Relaxed structures: Fm-3m TbN(100) on P-43m Cu3NbS4(100)

5 cells of TbN(100) on 2 of Cu3NbS4(100), with [031] along [011]; the film is strained by −0.9% and −0.9% in the plane and +0.6% along its normal. The learned potential PET-MAD placed the film on the substrate, for up to three pairs of terminations. DFT then relaxed up to 6 Å on each side of the interface, with the rest of the substrate held and the rest of the film rigid, and the same atoms of each slab alone.

The interface (24 Cu, 45 N, 8 Nb, 32 S and 45 Tb atoms), relaxed in r2SCAN+rVV10:
154
Lattice="5.4478 5.4478 0 -5.4478 5.4478 0 0 0 56" pbc="T T F"
Cu 2.723 2.729 6.664
S 1.376 1.378 7.824
S -1.334 4.114 7.827
S 1.337 6.786 7.825
S -1.372 9.522 7.822
Nb -2.721 2.725 9.008
Nb 2.727 2.726 9.192
Cu 0 2.785 9.156
Cu -2.665 5.447 9.154
Cu 2.659 5.452 9.155
Cu 0.005 8.108 9.158
S 4.041 6.854 10.408
S 1.407 9.488 10.408
S 1.392 4.055 10.512
S -1.394 6.839 10.514
Cu -2.723 2.725 11.805
Cu 2.723 2.725 11.878
S 1.389 1.389 13.23
S -1.389 4.059 13.23
S 4.058 4.059 13.23
S 1.389 6.837 13.23
Nb -2.724 2.724 14.564
Cu 0 2.724 14.564
Nb 2.724 2.724 14.564
Cu -2.724 5.448 14.564
Cu 2.724 5.448 14.564
Cu 0 8.172 14.564
S -1.389 1.389 15.899
S -4.059 4.059 15.899
S 1.389 4.059 15.899
S -1.389 6.837 15.899
Cu -2.724 2.724 17.288
Cu 2.724 2.724 17.288
S 1.389 1.389 18.678
S -1.389 4.059 18.678
S 4.058 4.059 18.678
S 1.389 6.837 18.678
Nb -2.724 2.724 20.012
Cu 0 2.724 20.012
Nb 2.724 2.724 20.012
Cu -2.724 5.448 20.012
Cu 2.724 5.448 20.012
Cu 0 8.172 20.012
S -1.389 1.389 21.347
S -4.059 4.059 21.347
S 1.389 4.059 21.347
S -1.389 6.837 21.347
Cu -2.721 2.723 22.689
Cu 2.715 2.723 22.769
S 1.327 6.872 24.043
S -1.338 4.025 24.055
S 3.969 4.101 24.154
S -4.002 6.808 24.158
Cu -0.013 2.675 25.414
Cu 2.527 5.442 25.426
Cu -2.55 5.465 25.414
Cu -0.021 8.219 25.378
Nb 2.704 8.181 25.36
Nb 2.713 2.727 25.55
S -4.035 4.115 26.707
S 1.273 4.032 26.784
S 3.957 6.815 26.752
S -1.285 6.862 26.77
Cu 2.626 8.172 27.999
Tb 2.586 2.723 29.748
Tb -0.612 3.835 29.833
Tb -3.967 4.944 29.804
Tb 3.696 5.946 29.81
Tb 0.339 7.057 29.817
N 0.431 1.631 29.897
N 1.499 4.924 29.925
N -1.779 5.969 29.921
N 2.586 8.165 29.86
N -0.701 9.262 29.894
Tb 0.413 1.637 32.232
N 2.587 2.723 32.213
N -0.682 3.804 32.192
N -3.949 4.893 32.206
Tb 1.511 4.899 32.24
Tb -1.785 5.996 32.238
N 3.675 5.999 32.207
N 0.407 7.089 32.193
Tb 2.585 8.169 32.229
Tb -0.686 9.252 32.23
N 0.407 1.633 34.699
Tb 2.587 2.722 34.699
Tb -0.682 3.812 34.699
Tb -3.951 4.901 34.699
N 1.497 4.901 34.699
N -1.772 5.991 34.699
Tb 3.676 5.991 34.699
Tb 0.407 7.08 34.699
N 2.586 8.17 34.699
N -0.682 9.259 34.699
Tb 0.407 1.633 37.173
N 2.587 2.722 37.173
N -0.682 3.812 37.173
N -3.951 4.901 37.173
Tb 1.497 4.901 37.173
Tb -1.772 5.991 37.173
N 3.676 5.991 37.173
N 0.407 7.08 37.173
Tb 2.586 8.17 37.173
Tb -0.682 9.259 37.173
N 0.407 1.633 39.647
Tb 2.587 2.722 39.647
Tb -0.682 3.812 39.647
Tb -3.951 4.901 39.647
N 1.497 4.901 39.647
N -1.772 5.991 39.647
Tb 3.676 5.991 39.647
Tb 0.407 7.08 39.647
N 2.586 8.17 39.647
N -0.682 9.259 39.647
Tb 0.407 1.633 42.12
N 2.587 2.722 42.12
N -0.682 3.812 42.12
N -3.951 4.901 42.12
Tb 1.497 4.901 42.12
Tb -1.772 5.991 42.12
N 3.676 5.991 42.12
N 0.407 7.08 42.12
Tb 2.586 8.17 42.12
Tb -0.682 9.259 42.12
N 0.407 1.633 44.594
Tb 2.587 2.722 44.594
Tb -0.682 3.812 44.594
Tb -3.951 4.901 44.594
N 1.497 4.901 44.594
N -1.772 5.991 44.594
Tb 3.676 5.991 44.594
Tb 0.407 7.08 44.594
N 2.586 8.17 44.594
N -0.682 9.259 44.594
Tb 0.41 1.634 47.046
Tb 1.5 4.903 47.046
Tb -1.769 5.992 47.046
Tb 2.59 8.171 47.046
Tb -0.679 9.261 47.046
N 2.582 2.723 47.062
N -0.687 3.813 47.062
N -3.956 4.902 47.062
N 3.671 5.992 47.062
N 0.403 7.081 47.062
N 0.404 1.632 49.394
Tb 2.586 2.722 49.433
Tb -0.683 3.812 49.433
Tb -3.951 4.901 49.433
N 1.494 4.901 49.394
N -1.775 5.991 49.394
Tb 3.675 5.991 49.433
Tb 0.407 7.08 49.433
N 2.583 8.17 49.394
N -0.685 9.259 49.394

The strained slab of Fm-3m TbN(100) alone (45 N and 45 Tb atoms), relaxed in r2SCAN+rVV10:
90
Lattice="5.4478 5.4478 0 -5.4478 5.4478 0 0 0 33.6" pbc="T T F"
N 0.392 1.637 7.042
Tb 2.571 2.725 6.984
Tb -0.697 3.815 6.983
Tb -3.966 4.904 6.983
N 1.481 4.906 7.042
N -1.787 5.995 7.042
Tb 3.661 5.994 6.984
Tb 0.392 7.083 6.983
N 2.571 8.175 7.042
N -0.698 9.264 7.042
Tb 0.393 1.636 9.387
N 2.571 2.726 9.362
N -0.698 3.816 9.362
N -3.966 4.905 9.362
Tb 1.482 4.904 9.387
Tb -1.786 5.994 9.387
N 3.661 5.995 9.362
N 0.392 7.084 9.362
Tb 2.572 8.173 9.387
Tb -0.696 9.262 9.387
N 0.393 1.636 11.855
Tb 2.572 2.726 11.855
Tb -0.697 3.815 11.855
Tb -3.966 4.905 11.855
N 1.482 4.905 11.855
N -1.786 5.994 11.855
Tb 3.661 5.994 11.855
Tb 0.393 7.084 11.855
N 2.572 8.173 11.855
N -0.697 9.263 11.855
Tb 0.393 1.636 14.328
N 2.572 2.726 14.328
N -0.697 3.815 14.328
N -3.966 4.905 14.328
Tb 1.482 4.905 14.328
Tb -1.786 5.994 14.328
N 3.661 5.994 14.328
N 0.393 7.084 14.328
Tb 2.572 8.173 14.328
Tb -0.697 9.263 14.328
N 0.393 1.636 16.802
Tb 2.572 2.726 16.802
Tb -0.697 3.815 16.802
Tb -3.966 4.905 16.802
N 1.482 4.905 16.802
N -1.786 5.994 16.802
Tb 3.661 5.994 16.802
Tb 0.393 7.084 16.802
N 2.572 8.173 16.802
N -0.697 9.263 16.802
Tb 0.393 1.636 19.275
N 2.572 2.726 19.275
N -0.697 3.815 19.275
N -3.966 4.905 19.275
Tb 1.482 4.905 19.275
Tb -1.786 5.994 19.275
N 3.661 5.994 19.275
N 0.393 7.084 19.275
Tb 2.572 8.173 19.275
Tb -0.697 9.263 19.275
N 0.393 1.636 21.749
Tb 2.572 2.726 21.749
Tb -0.697 3.815 21.749
Tb -3.966 4.905 21.749
N 1.482 4.905 21.749
N -1.786 5.994 21.749
Tb 3.661 5.994 21.749
Tb 0.393 7.084 21.749
N 2.572 8.173 21.749
N -0.697 9.263 21.749
Tb 0.396 1.637 24.201
N 2.567 2.727 24.217
N -0.702 3.816 24.217
N -3.97 4.906 24.217
Tb 1.485 4.906 24.201
Tb -1.783 5.996 24.201
N 3.657 5.995 24.217
N 0.388 7.085 24.217
Tb 2.575 8.175 24.201
Tb -0.694 9.264 24.201
N 0.389 1.636 26.55
N 1.479 4.904 26.55
N -1.79 5.994 26.55
N 2.568 8.173 26.55
N -0.7 9.263 26.55
Tb 2.571 2.725 26.588
Tb -0.697 3.815 26.588
Tb -3.966 4.905 26.588
Tb 3.661 5.994 26.588
Tb 0.392 7.084 26.588
